Computed properties of ZnFeCr3AlSe8 (R3m)

ZnFeCr3AlSe8 was derived from Mn2Cr3AlSe8 (R-3m; itself a constructed crystal) by replacing 50% of the Mn by Zn in an ordered pattern, then replacing Mn by Fe.

The geometry is from r2SCAN (VASP, 500 eV cutoff) under symmetry constraints. Values from PBEsol (VASP) follow a separate relaxation.

Computing times, on virtual CPUs of a shared Intel Xeon server
Method | k-points | One run
r2SCAN (VASP) | 6×6×6 | 7.9 min on 16 CPUs
PBEsol (VASP) | 6×6×6 | 2.6 min on 12 CPUs
HSE06 (VASP) | 3×3×3 | 43 min on 16 CPUs
One run is the wall time to compute the 14-atom cell from scratch, at fixed geometry with those k-points, plus any analysis of its bands, orbitals and charges, which differs between methods.

Bulk ZnFeCr3AlSe8 was computed with parallel spins. At its relaxed geometry under PBEsol, the lower of two antiparallel starts ends about 50 meV per magnetic atom lower, so the moment, gap and stability given are not the ground state's.

The crystal is trigonal (R3m). Its primitive cell in POSCAR format:
ZnFeCr3AlSe8
1.0
3.7309 2.154 6.0813
-3.7309 2.154 6.0813
0 -4.308 6.0813
Al Cr Zn Fe Se
1 3 1 1 8
Direct
0 0 0
0.9999 0.9999 0.5002
0.5002 0.9999 0.9999
0.9999 0.5002 0.9999
0.3756 0.3756 0.3756
0.6245 0.6245 0.6245
0.2408 0.2408 0.2408
0.7584 0.7584 0.7584
0.2406 0.7782 0.2406
0.7584 0.2243 0.7584
0.2406 0.2406 0.7782
0.7584 0.7584 0.2243
0.7782 0.2406 0.2406
0.2243 0.7584 0.7584

At 0 K, the machine-learned potential MACE-MPA-0 finds no imaginary vibration at the zone centre.

Property | Method and value
Formation energy (eV/atom) | r2SCAN gives −0.794, PBEsol gives −0.497
Spin moment per atom (μB) | r2SCAN gives 0.93, PBEsol gives 0.93
Volume per atom (Å³) | r2SCAN gives 20.94, PBEsol gives 20.22

It has no band gap in r2SCAN, and the states at the Fermi level are mainly Fe d. PBEsol+DMFT in the program w2dynamics has no result, as it moved more charge than its fixed density allows.